Relaxed crystal structures

Si41C39 (Cm), relaxed in r2SCAN:
{"group": "Cm", "cell": {"a": 11.493, "b": 15.471, "c": 10.718, "beta": 117.79}, "sites": [["Si", "2a", 0, 0, 0], ["C", "4b", 0.001, 0.2048, 0.0008], ["C", "4b", 0.0008, 0.401, 0.001], ["C", "4b", 0.0009, 0.1022, 0.7439], ["C", "4b", -0.0001, 0.2996, 0.7502], ["C", "2a", 0.0005, 0.5, 0.7502], ["C", "2a", 0.0017, 0, 0.4997], ["C", "4b", 0.0011, 0.2021, 0.5006], ["C", "4b", 0.0012, 0.3996, 0.501], ["C", "4b", 0.0015, 0.1028, 0.2563], ["C", "4b", 0.0029, 0.3004, 0.2507], ["C", "2a", 0.0004, 0.5, 0.2503], ["Si", "2a", 0.7869, 0, 0.8934], ["Si", "4b", 0.8127, 0.2003, 0.9071], ["Si", "4b", 0.8148, 0.3996, 0.9064], ["Si", "4b", 0.8127, 0.0997, 0.6555], ["Si", "4b", 0.8132, 0.2993, 0.6565], ["Si", "2a", 0.8127, 0.5, 0.6558], ["Si", "2a", 0.8136, 0, 0.4063], ["Si", "4b", 0.8135, 0.2001, 0.4066], ["Si", "4b", 0.8153, 0.3991, 0.4089], ["Si", "4b", 0.8132, 0.1002, 0.1565], ["Si", "4b", 0.8161, 0.299, 0.1577], ["Si", "2a", 0.8116, 0.5, 0.1558], ["Si", "2a", 0.0716, 0, 0.8466], ["Si", "4b", 0.0635, 0.1999, 0.865], ["Si", "4b", 0.0594, 0.3987, 0.8643], ["Si", "4b", 0.0632, 0.1017, 0.6111], ["Si", "4b", 0.0635, 0.3006, 0.6163], ["Si", "2a", 0.0599, 0.5, 0.6114], ["Si", "2a", 0.064, 0, 0.3646], ["Si", "4b", 0.0638, 0.202, 0.3678], ["Si", "4b", 0.0631, 0.4002, 0.3648], ["Si", "4b", 0.0724, 0.1135, 0.1304], ["Si", "4b", 0.0642, 0.3026, 0.1149], ["Si", "2a", 0.063, 0.5, 0.1148], ["C", "2a", 0.2562, 0, 0.9573], ["C", "4b", 0.2512, 0.1995, 0.9592], ["C", "4b", 0.2444, 0.3977, 0.9574], ["C", "4b", 0.2512, 0.1004, 0.708], ["C", "4b", 0.2515, 0.3004, 0.7096], ["C", "2a", 0.2447, 0.5, 0.7018], ["C", "2a", 0.2519, 0, 0.4583], ["C", "4b", 0.2512, 0.2005, 0.4596], ["C", "4b", 0.251, 0.4001, 0.4581], ["C", "4b", 0.2572, 0.1027, 0.2139], ["C", "4b", 0.2517, 0.3003, 0.2091], ["C", "2a", 0.2515, 0.5, 0.2086]]}

Si39BC39As (Cm), relaxed in r2SCAN:
{"group": "Cm", "cell": {"a": 11.461, "b": 15.416, "c": 10.68, "beta": 117.77}, "sites": [["As", "2a", -0.0167, 0, -0.0084], ["C", "4b", 0.0013, 0.2037, 0.0008], ["C", "4b", 0.0013, 0.401, 0.0002], ["C", "4b", 0.0012, 0.1018, 0.7458], ["C", "4b", 0.001, 0.3002, 0.7509], ["C", "2a", -0.0017, 0.5, 0.7491], ["C", "2a", 0.0015, 0, 0.4999], ["C", "4b", 0.0009, 0.2017, 0.5005], ["C", "4b", 0.0018, 0.4001, 0.5016], ["C", "4b", 0.0014, 0.1021, 0.255], ["C", "4b", 0.0027, 0.3005, 0.2508], ["C", "2a", 0.0002, 0.5, 0.2501], ["B", "2a", 0.7842, 0, 0.8921], ["Si", "4b", 0.812, 0.1971, 0.9065], ["Si", "4b", 0.815, 0.3988, 0.9062], ["Si", "4b", 0.8119, 0.0983, 0.6591], ["Si", "4b", 0.8139, 0.2993, 0.657], ["Si", "2a", 0.8126, 0.5, 0.6561], ["Si", "2a", 0.8134, 0, 0.4068], ["Si", "4b", 0.8132, 0.1993, 0.4067], ["Si", "4b", 0.8155, 0.3995, 0.4093], ["Si", "4b", 0.8121, 0.0986, 0.1524], ["Si", "4b", 0.8157, 0.2985, 0.1572], ["Si", "2a", 0.8121, 0.5, 0.1558], ["Si", "2a", 0.0713, 0, 0.8466], ["Si", "4b", 0.0641, 0.2006, 0.8652], ["Si", "4b", 0.0631, 0.4008, 0.8643], ["Si", "4b", 0.0631, 0.1016, 0.6116], ["Si", "4b", 0.0639, 0.3007, 0.6164], ["Si", "2a", 0.0635, 0.5, 0.6164], ["Si", "2a", 0.0641, 0, 0.365], ["Si", "4b", 0.0637, 0.2017, 0.3676], ["Si", "4b", 0.0634, 0.4005, 0.3656], ["Si", "4b", 0.0718, 0.1134, 0.1301], ["Si", "4b", 0.064, 0.3027, 0.1145], ["Si", "2a", 0.0633, 0.5, 0.1148], ["C", "2a", 0.2546, 0, 0.9576], ["C", "4b", 0.2517, 0.2011, 0.9592], ["C", "4b", 0.2487, 0.4056, 0.9531], ["C", "4b", 0.2508, 0.1005, 0.7079], ["C", "4b", 0.2517, 0.3002, 0.7095], ["C", "2a", 0.2489, 0.5, 0.7171], ["C", "2a", 0.2514, 0, 0.4583], ["C", "4b", 0.2513, 0.2006, 0.4591], ["C", "4b", 0.2511, 0.4007, 0.4603], ["C", "4b", 0.2552, 0.1019, 0.2121], ["C", "4b", 0.2517, 0.3012, 0.208], ["C", "2a", 0.2515, 0.5, 0.2093]]}

Si39BC39As (P1), relaxed in r2SCAN:
{"group": "P1", "cell": {"a": 8.165, "b": 11.127, "c": 10.115, "alpha": 90, "beta": 90, "gamma": 114.79}, "sites": [["As", "1a", -0.0003, 0.0001, 0.9813], ["C", "1a", 0.1015, 0.3057, 0.0002], ["C", "1a", 0.1989, 0.6002, 0.0001], ["C", "1a", 0.3044, 0.8983, 0.0003], ["C", "1a", 0.4051, 0.2049, 0.0001], ["C", "1a", 0.5008, 0.5006, 0.0004], ["C", "1a", 0.5949, 0.7959, 0.0001], ["C", "1a", 0.6936, 0.1011, 0.0001], ["C", "1a", 0.8009, 0.3988, 0], ["C", "1a", 0.8988, 0.6941, 0.0003], ["B", "1a", -0.0002, -0.0001, 0.7811], ["Si", "1a", 0.0994, 0.2963, 0.8105], ["Si", "1a", 0.2002, 0.6, 0.812], ["Si", "1a", 0.2959, 0.9007, 0.8104], ["Si", "1a", 0.3952, 0.1978, 0.8104], ["Si", "1a", 0.5, 0.5, 0.8121], ["Si", "1a", 0.6042, 0.803, 0.8105], ["Si", "1a", 0.7025, 0.0981, 0.8105], ["Si", "1a", 0.7996, 0.3998, 0.8121], ["Si", "1a", 0.9019, 0.7038, 0.8105], ["Si", "1a", 0.1873, 0.1891, 0.0702], ["Si", "1a", 0.2682, 0.4701, 0.0623], ["Si", "1a", 0.3658, 0.7638, 0.0621], ["Si", "1a", 0.463, 0.0682, 0.0623], ["Si", "1a", 0.5712, 0.3692, 0.0622], ["Si", "1a", 0.6675, 0.6661, 0.0626], ["Si", "1a", 0.7356, 0.9621, 0.0701], ["Si", "1a", 0.8659, 0.2661, 0.0625], ["Si", "1a", 0.9657, 0.5627, 0.0623], ["Si", "1a", 0.0746, 0.8488, 0.0702], ["C", "1a", 0.1687, 0.1694, 0.2533], ["C", "1a", 0.2672, 0.4673, 0.25], ["C", "1a", 0.3663, 0.7661, 0.2501], ["C", "1a", 0.4658, 0.0669, 0.2496], ["C", "1a", 0.5674, 0.3673, 0.2499], ["C", "1a", 0.6668, 0.6663, 0.2497], ["C", "1a", 0.7627, 0.966, 0.2532], ["C", "1a", 0.8662, 0.2666, 0.2495], ["C", "1a", 0.9667, 0.5658, 0.25], ["C", "1a", 0.0673, 0.8645, 0.2533], ["Si", "1a", 0.2338, 0.0336, 0.3129], ["Si", "1a", 0.3357, 0.3357, 0.3154], ["Si", "1a", 0.4338, 0.6335, 0.3133], ["Si", "1a", 0.5298, 0.9328, 0.3154], ["Si", "1a", 0.6331, 0.2335, 0.3129], ["Si", "1a", 0.734, 0.5334, 0.3132], ["Si", "1a", 0.8321, 0.8323, 0.3128], ["Si", "1a", 0.9325, 0.134, 0.3128], ["Si", "1a", 0.0335, 0.4329, 0.3131], ["Si", "1a", 0.1336, 0.7311, 0.3156], ["C", "1a", 0.2331, 0.0334, 0.4992], ["C", "1a", 0.3343, 0.3343, 0.5014], ["C", "1a", 0.4336, 0.6335, 0.501], ["C", "1a", 0.5316, 0.9331, 0.5014], ["C", "1a", 0.633, 0.2333, 0.5007], ["C", "1a", 0.7337, 0.5334, 0.5009], ["C", "1a", 0.8329, 0.8331, 0.4991], ["C", "1a", 0.9329, 0.1334, 0.4991], ["C", "1a", 0.0334, 0.433, 0.5008], ["C", "1a", 0.1334, 0.7324, 0.5015], ["Si", "1a", 0.1661, 0.1664, 0.5619], ["Si", "1a", 0.267, 0.4668, 0.5631], ["Si", "1a", 0.3664, 0.7666, 0.5635], ["Si", "1a", 0.4656, 0.0665, 0.5629], ["Si", "1a", 0.5668, 0.3668, 0.5631], ["Si", "1a", 0.6671, 0.667, 0.5626], ["Si", "1a", 0.7666, 0.9667, 0.562], ["Si", "1a", 0.8665, 0.2662, 0.5625], ["Si", "1a", 0.9668, 0.5664, 0.5631], ["Si", "1a", 0.0663, 0.8668, 0.562], ["C", "1a", 0.1582, 0.158, 0.7467], ["C", "1a", 0.2662, 0.4654, 0.75], ["C", "1a", 0.3669, 0.7676, 0.75], ["C", "1a", 0.4675, 0.0662, 0.7501], ["C", "1a", 0.5651, 0.3659, 0.75], ["C", "1a", 0.6664, 0.6668, 0.7501], ["C", "1a", 0.7783, 0.9684, 0.7468], ["C", "1a", 0.8666, 0.2667, 0.75], ["C", "1a", 0.9669, 0.5677, 0.7499], ["C", "1a", 0.0631, 0.8734, 0.7468]]}

Si39BC39As (P1), relaxed in r2SCAN:
{"group": "P1", "cell": {"a": 8.165, "b": 11.127, "c": 11.441, "alpha": 70.33, "beta": 81.21, "gamma": 114.79}, "sites": [["As", "1a", 0.009, 0.0093, 0.9816], ["C", "1a", 0.1017, 0.3056, 0.0002], ["C", "1a", 0.1994, 0.6006, -0.0004], ["C", "1a", 0.3042, 0.8981, 0.0004], ["C", "1a", 0.4051, 0.2048, 0.0001], ["C", "1a", 0.501, 0.5007, 0.0001], ["C", "1a", 0.5948, 0.7961, 0.0001], ["C", "1a", 0.6933, 0.1008, 0.0005], ["C", "1a", 0.8013, 0.399, -0.0001], ["C", "1a", 0.8989, 0.6943, 0.0002], ["B", "1a", 0.1095, 0.1094, 0.7813], ["Si", "1a", 0.1944, 0.391, 0.8107], ["Si", "1a", 0.2948, 0.6945, 0.8114], ["Si", "1a", 0.3908, 0.9954, 0.8105], ["Si", "1a", 0.4901, 0.2924, 0.8104], ["Si", "1a", 0.5942, 0.5942, 0.8119], ["Si", "1a", 0.699, 0.8981, 0.8103], ["Si", "1a", 0.7971, 0.1926, 0.811], ["Si", "1a", 0.8938, 0.4941, 0.8119], ["Si", "1a", 0.9967, 0.7989, 0.8106], ["Si", "1a", 0.1523, 0.1539, 0.0703], ["Si", "1a", 0.2375, 0.4393, 0.0619], ["Si", "1a", 0.3348, 0.7329, 0.062], ["Si", "1a", 0.4316, 0.0369, 0.0626], ["Si", "1a", 0.5404, 0.3383, 0.0619], ["Si", "1a", 0.6365, 0.6351, 0.0624], ["Si", "1a", 0.7005, 0.9269, 0.0704], ["Si", "1a", 0.835, 0.235, 0.0624], ["Si", "1a", 0.9352, 0.532, 0.0619], ["Si", "1a", 0.0395, 0.8137, 0.0705], ["C", "1a", 0.0419, 0.0424, 0.2535], ["C", "1a", 0.1427, 0.3427, 0.2494], ["C", "1a", 0.2412, 0.6414, 0.2501], ["C", "1a", 0.3406, 0.9418, 0.2501], ["C", "1a", 0.4429, 0.2426, 0.2493], ["C", "1a", 0.5425, 0.542, 0.2493], ["C", "1a", 0.636, 0.8393, 0.2538], ["C", "1a", 0.7418, 0.1418, 0.2494], ["C", "1a", 0.8425, 0.4414, 0.2494], ["C", "1a", 0.9405, 0.7377, 0.2539], ["Si", "1a", 0.0769, 0.8769, 0.3136], ["Si", "1a", 0.1783, 0.1783, 0.3149], ["Si", "1a", 0.2775, 0.4773, 0.3127], ["Si", "1a", 0.372, 0.7749, 0.3158], ["Si", "1a", 0.477, 0.0774, 0.3126], ["Si", "1a", 0.5782, 0.3773, 0.3124], ["Si", "1a", 0.6758, 0.6759, 0.3132], ["Si", "1a", 0.776, 0.9774, 0.3133], ["Si", "1a", 0.8773, 0.2768, 0.3126], ["Si", "1a", 0.9758, 0.5732, 0.3159], ["C", "1a", 0.9825, 0.783, 0.5009], ["C", "1a", 0.0839, 0.0839, 0.5005], ["C", "1a", 0.184, 0.3841, 0.4993], ["C", "1a", 0.2807, 0.682, 0.5023], ["C", "1a", 0.3834, 0.9834, 0.4998], ["C", "1a", 0.4846, 0.284, 0.4991], ["C", "1a", 0.5834, 0.5835, 0.5], ["C", "1a", 0.6828, 0.8831, 0.5007], ["C", "1a", 0.7834, 0.1833, 0.4998], ["C", "1a", 0.8823, 0.4813, 0.5024], ["Si", "1a", 0.3855, 0.3852, 0.5619], ["Si", "1a", 0.4853, 0.6851, 0.5626], ["Si", "1a", 0.5854, 0.9859, 0.5622], ["Si", "1a", 0.6846, 0.2843, 0.5629], ["Si", "1a", 0.7848, 0.5851, 0.5627], ["Si", "1a", 0.8858, 0.8862, 0.5626], ["Si", "1a", 0.9861, 0.186, 0.5624], ["Si", "1a", 0.0849, 0.4841, 0.5638], ["Si", "1a", 0.1851, 0.7859, 0.563], ["Si", "1a", 0.2861, 0.0862, 0.5623], ["C", "1a", 0.2851, 0.2847, 0.7467], ["C", "1a", 0.3915, 0.5906, 0.7496], ["C", "1a", 0.4923, 0.8932, 0.7492], ["C", "1a", 0.5926, 0.1908, 0.7502], ["C", "1a", 0.6902, 0.491, 0.7497], ["C", "1a", 0.7915, 0.792, 0.75], ["C", "1a", 0.9049, 0.0951, 0.7471], ["C", "1a", 0.9914, 0.3912, 0.7508], ["C", "1a", 0.0921, 0.6934, 0.7497], ["C", "1a", 0.1901, 1.0002, 0.747]]}

Si39BC39Sb (P1), relaxed in r2SCAN:
{"group": "P1", "cell": {"a": 8.187, "b": 11.158, "c": 11.459, "alpha": 70.3, "beta": 81.19, "gamma": 114.79}, "sites": [["C", "1a", 0.009, 0.0093, 0.9816], ["C", "1a", 0.109, 0.3094, -0.0187], ["C", "1a", 0.2107, 0.6099, -0.0189], ["C", "1a", 0.3098, 0.9102, -0.0188], ["C", "1a", 0.4094, 0.2093, -0.0187], ["C", "1a", 0.5048, 0.5048, -0.0147], ["C", "1a", 0.6063, 0.8099, -0.0149], ["C", "1a", 0.7106, 0.1109, -0.0194], ["C", "1a", 0.8104, 0.411, -0.0195], ["C", "1a", 0.9116, 0.7082, -0.0149], ["Si", "1a", 0.103, 0.1039, 0.7933], ["Si", "1a", 0.202, 0.403, 0.793], ["Si", "1a", 0.3054, 0.7031, 0.7931], ["Si", "1a", 0.4036, 0.0047, 0.7932], ["Si", "1a", 0.5033, 0.3024, 0.793], ["Si", "1a", 0.596, 0.5952, 0.7978], ["Si", "1a", 0.699, 0.9064, 0.7977], ["Si", "1a", 0.8044, 0.2057, 0.7929], ["Si", "1a", 0.9044, 0.5047, 0.7928], ["Si", "1a", 0.01, 0.8029, 0.7976], ["Si", "1a", 0.1452, 0.1454, 0.0429], ["Si", "1a", 0.2444, 0.4451, 0.0434], ["Si", "1a", 0.3443, 0.7455, 0.044], ["Si", "1a", 0.4469, 0.0462, 0.0419], ["Si", "1a", 0.5458, 0.345, 0.0431], ["Si", "1a", 0.6461, 0.6462, 0.0416], ["Si", "1a", 0.7448, 0.9458, 0.0432], ["Si", "1a", 0.8457, 0.2469, 0.0418], ["Si", "1a", 0.9464, 0.5452, 0.0439], ["Si", "1a", 0.0457, 0.8452, 0.0435], ["C", "1a", 0.0511, 0.0511, 0.2322], ["C", "1a", 0.1511, 0.3532, 0.2298], ["C", "1a", 0.2505, 0.6516, 0.2309], ["C", "1a", 0.3542, 0.9528, 0.2288], ["C", "1a", 0.4539, 0.2526, 0.2295], ["C", "1a", 0.5519, 0.5521, 0.2302], ["C", "1a", 0.6518, 0.8518, 0.2295], ["C", "1a", 0.7518, 0.1534, 0.2288], ["C", "1a", 0.8518, 0.451, 0.231], ["C", "1a", 0.9518, 0.7514, 0.2299], ["Si", "1a", 0.0907, 0.8869, 0.2889], ["Si", "1a", 0.1926, 0.193, 0.2886], ["Si", "1a", 0.2877, 0.4882, 0.2926], ["Si", "1a", 0.3874, 0.7871, 0.2923], ["Si", "1a", 0.4869, 0.0878, 0.2923], ["Si", "1a", 0.5883, 0.3881, 0.2925], ["Si", "1a", 0.6877, 0.6875, 0.2923], ["Si", "1a", 0.7849, 0.9889, 0.2888], ["Si", "1a", 0.8867, 0.2869, 0.2931], ["Si", "1a", 0.9866, 0.5863, 0.2932], ["C", "1a", 1.0024, 0.7844, 0.4743], ["C", "1a", 0.1111, 0.1124, 0.4741], ["C", "1a", 0.1948, 0.3959, 0.4808], ["C", "1a", 0.2929, 0.6918, 0.4803], ["C", "1a", 0.39, 0.9942, 0.4807], ["C", "1a", 0.4966, 0.2954, 0.4807], ["C", "1a", 0.5946, 0.5936, 0.4807], ["C", "1a", 0.6751, 0.8935, 0.4743], ["C", "1a", 0.7926, 0.1921, 0.4813], ["C", "1a", 0.8928, 0.4906, 0.481], ["Si", "1a", 0.396, 0.3959, 0.5433], ["Si", "1a", 0.49, 0.6915, 0.5436], ["Si", "1a", 0.5898, 0.9965, 0.5439], ["Si", "1a", 0.6959, 0.2947, 0.5436], ["Si", "1a", 0.7939, 0.59, 0.5436], ["Sb", "1a", 0.8943, 0.8946, 0.5455], ["Si", "1a", 0.9967, 0.2005, 0.5437], ["Si", "1a", 0.0948, 0.4956, 0.5433], ["Si", "1a", 0.1996, 0.7938, 0.5437], ["Si", "1a", 0.3004, 0.0995, 0.5437], ["C", "1a", 0.3015, 0.3016, 0.7306], ["C", "1a", 0.399, 0.599, 0.7306], ["C", "1a", 0.4988, 0.9027, 0.7307], ["C", "1a", 0.6021, 0.2013, 0.7306], ["C", "1a", 0.7007, 0.4985, 0.7306], ["B", "1a", 0.7925, 0.7925, 0.749], ["C", "1a", 0.9022, 0.1051, 0.7306], ["C", "1a", 0.0013, 0.4025, 0.7303], ["C", "1a", 0.1054, 0.7014, 0.7304], ["C", "1a", 0.2046, 0.0043, 0.7307]]}

GeSi38BC39As (P1), relaxed in r2SCAN:
{"group": "P1", "cell": {"a": 8.173, "b": 11.141, "c": 11.443, "alpha": 70.3, "beta": 81.22, "gamma": 114.79}, "sites": [["C", "1a", 0.009, 0.0093, 0.9816], ["C", "1a", 0.1088, 0.3093, -0.0184], ["C", "1a", 0.2098, 0.6094, -0.0184], ["C", "1a", 0.3091, 0.9098, -0.0184], ["C", "1a", 0.4092, 0.2093, -0.0184], ["C", "1a", 0.5066, 0.5066, -0.0161], ["C", "1a", 0.6073, 0.8096, -0.0162], ["C", "1a", 0.7097, 0.1101, -0.0186], ["C", "1a", 0.8098, 0.4102, -0.0187], ["C", "1a", 0.907, 0.7054, -0.0098], ["Si", "1a", 0.1036, 0.1052, 0.7933], ["Si", "1a", 0.2019, 0.403, 0.7933], ["Si", "1a", 0.3054, 0.7024, 0.7934], ["Si", "1a", 0.4042, 0.0056, 0.7934], ["Si", "1a", 0.5034, 0.3025, 0.7934], ["Si", "1a", 0.597, 0.5968, 0.7956], ["Si", "1a", 0.699, 0.9064, 0.7956], ["Si", "1a", 0.8041, 0.205, 0.7933], ["Si", "1a", 0.9041, 0.5029, 0.7931], ["Ge", "1a", 0.0069, 0.8035, 0.7951], ["Si", "1a", 0.1452, 0.1455, 0.0427], ["Si", "1a", 0.2445, 0.4449, 0.0436], ["Si", "1a", 0.3444, 0.7453, 0.0437], ["Si", "1a", 0.4457, 0.0456, 0.0428], ["Si", "1a", 0.5453, 0.3451, 0.0434], ["Si", "1a", 0.6441, 0.6451, 0.0436], ["Si", "1a", 0.7448, 0.9455, 0.0432], ["Si", "1a", 0.8452, 0.2461, 0.0428], ["Si", "1a", 0.9453, 0.5442, 0.0451], ["Si", "1a", 0.0449, 0.8449, 0.0448], ["C", "1a", 0.0514, 0.0516, 0.231], ["C", "1a", 0.1508, 0.3519, 0.2308], ["C", "1a", 0.2505, 0.6513, 0.2311], ["C", "1a", 0.3525, 0.952, 0.2301], ["C", "1a", 0.4524, 0.2518, 0.2306], ["C", "1a", 0.5505, 0.5514, 0.2314], ["C", "1a", 0.6516, 0.8517, 0.2303], ["C", "1a", 0.7514, 0.1523, 0.2302], ["C", "1a", 0.8513, 0.4504, 0.2321], ["C", "1a", 0.9514, 0.7515, 0.2316], ["Si", "1a", 0.0888, 0.8877, 0.2909], ["Si", "1a", 0.1895, 0.1897, 0.2904], ["Si", "1a", 0.2866, 0.4871, 0.2935], ["Si", "1a", 0.3871, 0.7869, 0.2925], ["Si", "1a", 0.4868, 0.0872, 0.2931], ["Si", "1a", 0.5875, 0.3877, 0.293], ["Si", "1a", 0.6868, 0.6871, 0.2933], ["Si", "1a", 0.7866, 0.9884, 0.2902], ["Si", "1a", 0.8864, 0.2864, 0.294], ["Si", "1a", 0.9866, 0.5866, 0.2937], ["C", "1a", 0.9962, 0.7915, 0.4784], ["C", "1a", 0.0984, 0.0988, 0.4781], ["C", "1a", 0.1929, 0.3931, 0.4815], ["C", "1a", 0.2935, 0.6928, 0.4801], ["C", "1a", 0.3922, 0.9931, 0.4813], ["C", "1a", 0.4942, 0.2944, 0.4806], ["C", "1a", 0.5932, 0.593, 0.4814], ["C", "1a", 0.6884, 0.894, 0.4777], ["C", "1a", 0.7923, 0.1924, 0.482], ["C", "1a", 0.8931, 0.4927, 0.4815], ["Si", "1a", 0.395, 0.3952, 0.5439], ["Si", "1a", 0.4925, 0.6926, 0.5444], ["Si", "1a", 0.5928, 0.9958, 0.545], ["Si", "1a", 0.6952, 0.2952, 0.544], ["Si", "1a", 0.7932, 0.5925, 0.5447], ["As", "1a", 0.8944, 0.8954, 0.5433], ["Si", "1a", 0.9941, 0.1965, 0.5449], ["Si", "1a", 0.0948, 0.4949, 0.5438], ["Si", "1a", 0.198, 0.7943, 0.5438], ["Si", "1a", 0.2986, 0.0974, 0.5437], ["C", "1a", 0.3017, 0.3023, 0.7309], ["C", "1a", 0.3984, 0.5984, 0.7309], ["C", "1a", 0.4972, 0.9025, 0.7313], ["C", "1a", 0.6028, 0.2018, 0.731], ["C", "1a", 0.7007, 0.4983, 0.7312], ["B", "1a", 0.7933, 0.7992, 0.7336], ["C", "1a", 0.9015, 0.1042, 0.7314], ["C", "1a", 0.0009, 0.4012, 0.7307], ["C", "1a", 0.1075, 0.6973, 0.7288], ["C", "1a", 0.2104, 0.0107, 0.7288]]}
